Relaxed structures: In0.6875Al0.0625Ga0.25As/In0.5Al0.25Ga0.25As0.875Sb0.125 on InP(001)

Each layer is strained to the substrate's lattice, and an alloy is one quasirandom cell.

Bulk In0.5Al0.25Ga0.25As0.875Sb0.125, strained in its (001) plane (4 Al, 14 As, 4 Ga, 8 In and 2 Sb atoms), relaxed in r2SCAN+rVV10:
32
Lattice="8.3226 0 0 0 8.3226 0 0 0 11.9383" pbc="T T T"
Al 4.195 4.193 0.695
Al 8.289 4.206 0.681
Ga 4.189 8.277 0.712
In 8.3 8.271 0.698
As 2.072 4.182 1.98
As 6.249 4.284 2.102
As 2.181 8.297 2.088
As 6.146 8.203 2.21
In 2.046 2.096 3.561
In 6.277 2.112 3.598
In 2.111 6.22 3.651
Ga 6.209 6.209 3.667
As 8.226 6.265 5.077
As 0.018 2.05 5.182
As 4.252 6.166 5.191
Sb 4.142 2.157 5.324
In 0.047 4.192 6.668
Al 4.084 4.311 6.765
In 8.284 8.284 6.766
In 4.196 8.197 6.864
As 2.151 4.304 8.244
Sb 6.162 4.168 8.336
As 2.053 8.213 8.354
As 6.266 8.309 8.468
In 2.117 2.121 9.757
Al 2.095 6.228 9.772
Ga 6.218 2.026 9.851
Ga 6.24 6.289 9.853
As 0.022 6.142 11.123
As 8.239 2.171 11.233
As 4.154 6.247 11.211
As 4.255 2.064 11.33

A superlattice of the two layers (8 Al, 45 As, 11 Ga, 29 In and 3 Sb atoms), relaxed in r2SCAN:
96
Lattice="8.3226 0 0 0 8.3226 0 0 0 35.9636" pbc="T T T"
Ga 8.308 4.192 0.623
In 8.311 8.299 0.677
Al 4.181 4.29 0.764
In 4.177 8.198 0.773
As 2.053 4.236 2.036
As 6.276 4.197 2.059
As 2.055 8.277 2.285
As 6.273 8.302 2.305
In 2.078 2.168 3.676
In 6.248 2.166 3.717
In 2.047 6.169 3.82
In 6.278 6.165 3.782
As 0.011 2.192 5.287
As 4.155 2.191 5.276
As 4.185 6.137 5.346
As 8.301 6.139 5.41
In 4.186 0.028 6.778
In 8.302 0.043 6.8
Ga 4.18 4.136 6.762
Ga 8.309 4.123 6.787
As 2.088 4.148 8.09
As 6.239 4.065 8.179
As 2.087 8.322 8.316
As 6.24 0.109 8.405
In 2.085 2.151 9.767
Ga 6.241 2.159 9.762
In 2.081 6.159 9.76
In 6.242 6.177 9.761
As 4.26 2.196 11.228
As 8.228 2.195 11.235
As 0.001 6.135 11.337
As 4.159 6.138 11.331
In 4.177 0.036 12.729
In 8.306 0.031 12.74
Al 4.176 4.137 12.721
Ga 8.305 4.136 12.749
As 2.099 4.108 14.082
As 6.219 4.144 14.101
As 2.084 0.036 14.285
As 6.237 0.011 14.312
In 2.11 6.175 15.712
In 6.208 6.174 15.749
In 2.101 2.137 15.832
In 6.218 2.145 15.793
As 0.004 6.11 17.249
As 4.184 2.095 17.444
As 8.298 2.194 17.361
As 4.153 6.21 17.368
Ga 4.185 8.285 18.738
In 8.285 8.268 18.718
Al 4.169 4.18 18.782
Al 8.304 4.201 18.757
As 2.064 4.187 20.075
As 2.17 8.286 20.115
As 6.246 4.271 20.154
As 6.139 8.21 20.243
In 2.042 2.076 21.609
In 6.274 2.107 21.653
In 2.106 6.234 21.714
Ga 6.205 6.209 21.702
As 8.215 6.269 23.126
As 0.016 2.044 23.232
As 4.254 6.169 23.238
Sb 4.136 2.154 23.372
In 0.041 4.191 24.712
Al 4.083 4.312 24.806
In 8.277 8.284 24.816
In 4.196 8.195 24.91
As 2.152 4.304 26.285
Sb 6.155 4.167 26.385
As 2.053 8.212 26.392
As 6.261 8.311 26.512
In 2.121 2.117 27.795
Al 2.1 6.23 27.808
Ga 6.214 2.02 27.899
Ga 6.236 6.295 27.895
As 0.026 6.147 29.148
As 8.243 2.164 29.266
As 4.152 6.258 29.258
As 4.253 2.053 29.381
Al 8.29 4.209 30.63
Al 4.2 4.194 30.657
Ga 4.184 8.274 30.726
In 8.317 8.266 30.673
As 2.071 4.184 31.917
As 6.258 4.287 32.047
As 2.166 8.296 32.115
As 6.176 8.192 32.195
In 2.019 2.14 33.539
In 6.301 2.122 33.543
In 2.101 6.173 33.631
Ga 6.237 6.185 33.642
As 4.262 6.129 35.131
As 8.237 6.157 35.098
As 0.002 2.17 35.187
Sb 4.156 2.172 35.239
